Relaxed crystal structures

BaMnB2O5 (P21/c), relaxed in r2SCAN+U:
{"group": "P2_1/c", "cell": {"a": 8.294, "b": 8.668, "c": 6.524, "beta": 92.74}, "sites": [["Ba", "4e", 0.1493, 0.0804, 0.224], ["Mn", "4e", 0.4681, 0.6882, 0.4702], ["B", "4e", 0.1792, 0.7171, 0.146], ["B", "4e", 0.2955, 0.0509, 0.6985], ["O", "4e", 0.0455, 0.7019, 0.594], ["O", "4e", 0.1737, 0.5538, 0.1233], ["O", "4e", 0.3232, 0.7183, 0.7188], ["O", "4e", 0.3305, 0.1693, 0.5724], ["O", "4e", 0.3608, 0.0299, 0.8906]]}

MgMn5O8 (I-4m2), relaxed in r2SCAN+U:
{"group": "I-4m2", "cell": {"a": 5.754, "c": 9.415}, "sites": [["Mg", "2a", 0, 0, 0], ["Mn", "2c", 0, 0.5, 0.25], ["Mn", "8i", 0.2512, 0, 0.3757], ["O", "8i", 0.2221, 0, 0.6172], ["O", "8i", 0.2741, 0, 0.129]]}

CaMnO3 (Pnma), relaxed in r2SCANh:
{"group": "Pnma", "cell": {"a": 5.25, "b": 7.402, "c": 5.228}, "sites": [["Ca", "4c", 0.0348, 0.25, 0.4937], ["Mn", "4a", 0, 0, 0], ["O", "4c", 0.4896, 0.25, 0.5659], ["O", "8d", 0.2139, 0.5342, 0.7133]]}

MgMnGeO4 (P4122), relaxed in r2SCAN+U:
{"group": "P4_122", "cell": {"a": 6, "c": 8.365}, "sites": [["Mg", "4a", 0, 0.2541, 0], ["Ge", "4b", 0.5, 0.2511, 0], ["Mn", "4c", 0.245, 0.245, 0.375], ["O", "8d", 0.9569, 0.7305, 0.2519], ["O", "8d", 0.5192, 0.2701, 0.2284]]}

Mg2GeO4 (P4122), relaxed in r2SCAN+U:
{"group": "P4_122", "cell": {"a": 5.915, "c": 8.241}, "sites": [["Mg", "4a", 0, 0.2502, 0], ["Ge", "4b", 0.5, 0.2468, 0], ["Mg", "4c", 0.2496, 0.2496, 0.375], ["O", "8d", 0.9661, 0.7314, 0.2486], ["O", "8d", 0.5176, 0.2687, 0.2312]]}
